Relaxed crystal structures

Zr2Ir3Si4 (Cmce), relaxed in r2SCAN:
{"group": "Cmce", "cell": {"a": 5.491, "b": 14.29, "c": 6.962}, "sites": [["Zr", "8f", 0, 0.0981, 0.3997], ["Ir", "4a", 0, 0, 0], ["Ir", "8e", 0.25, 0.2681, 0.25], ["Si", "8e", 0.25, 0.4366, 0.25], ["Si", "8f", 0, 0.1779, 0.0249]]}

Sc2Ir3Si4 (Cmce), relaxed in r2SCAN:
{"group": "Cmce", "cell": {"a": 5.482, "b": 14.289, "c": 6.969}, "sites": [["Sc", "8f", 0, 0.1039, 0.4028], ["Ir", "4a", 0, 0, 0], ["Ir", "8e", 0.25, 0.2669, 0.25], ["Si", "8e", 0.25, 0.4356, 0.25], ["Si", "8f", 0, 0.1776, 0.0257]]}

Ti2Ir3Si4 (Cmce), relaxed in r2SCAN:
{"group": "Cmce", "cell": {"a": 5.432, "b": 14.042, "c": 6.779}, "sites": [["Ti", "8f", 0, 0.0896, 0.3936], ["Ir", "4a", 0, 0, 0], ["Ir", "8e", 0.25, 0.263, 0.25], ["Si", "8e", 0.25, 0.4337, 0.25], ["Si", "8f", 0, 0.1752, 0.0252]]}

Th2Ir4Ga3 (Cmce), relaxed in r2SCAN:
{"group": "Cmce", "cell": {"a": 5.737, "b": 15.717, "c": 7.224}, "sites": [["Th", "8f", 0, 0.1085, 0.4116], ["Ir", "8e", 0.25, 0.432, 0.25], ["Ir", "8f", 0, 0.1763, 0.0283], ["Ga", "4a", 0, 0, 0], ["Ga", "8e", 0.25, 0.2703, 0.25]]}

Hf2Ir3Si4 (Cmce), relaxed in r2SCAN:
{"group": "Cmce", "cell": {"a": 5.471, "b": 14.231, "c": 6.925}, "sites": [["Hf", "8f", 0, 0.0963, 0.3979], ["Ir", "4a", 0, 0, 0], ["Ir", "8e", 0.25, 0.266, 0.25], ["Si", "8e", 0.25, 0.4356, 0.25], ["Si", "8f", 0, 0.1768, 0.0242]]}

Y2Ir3Si4 (Cmce), relaxed in r2SCAN:
{"group": "Cmce", "cell": {"a": 5.58, "b": 14.658, "c": 7.152}, "sites": [["Y", "8f", 0, 0.1065, 0.405], ["Ir", "4a", 0, 0, 0], ["Ir", "8e", 0.25, 0.2714, 0.25], ["Si", "8e", 0.25, 0.4368, 0.25], ["Si", "8f", 0, 0.1813, 0.0243]]}

Sc2Ir3Si4 (Cmce), relaxed in PBEsol:
{"group": "Cmce", "cell": {"a": 5.455, "b": 14.227, "c": 6.951}, "sites": [["Sc", "8f", 0, 0.1038, 0.4032], ["Ir", "4a", 0, 0, 0], ["Ir", "8e", 0.25, 0.2672, 0.25], ["Si", "8e", 0.25, 0.4362, 0.25], ["Si", "8f", 0, 0.1773, 0.0259]]}

Zr2Ir3Si4 (Cmce), relaxed in PBEsol:
{"group": "Cmce", "cell": {"a": 5.461, "b": 14.232, "c": 6.946}, "sites": [["Zr", "8f", 0, 0.0985, 0.4005], ["Ir", "4a", 0, 0, 0], ["Ir", "8e", 0.25, 0.2681, 0.25], ["Si", "8e", 0.25, 0.437, 0.25], ["Si", "8f", 0, 0.1776, 0.0252]]}
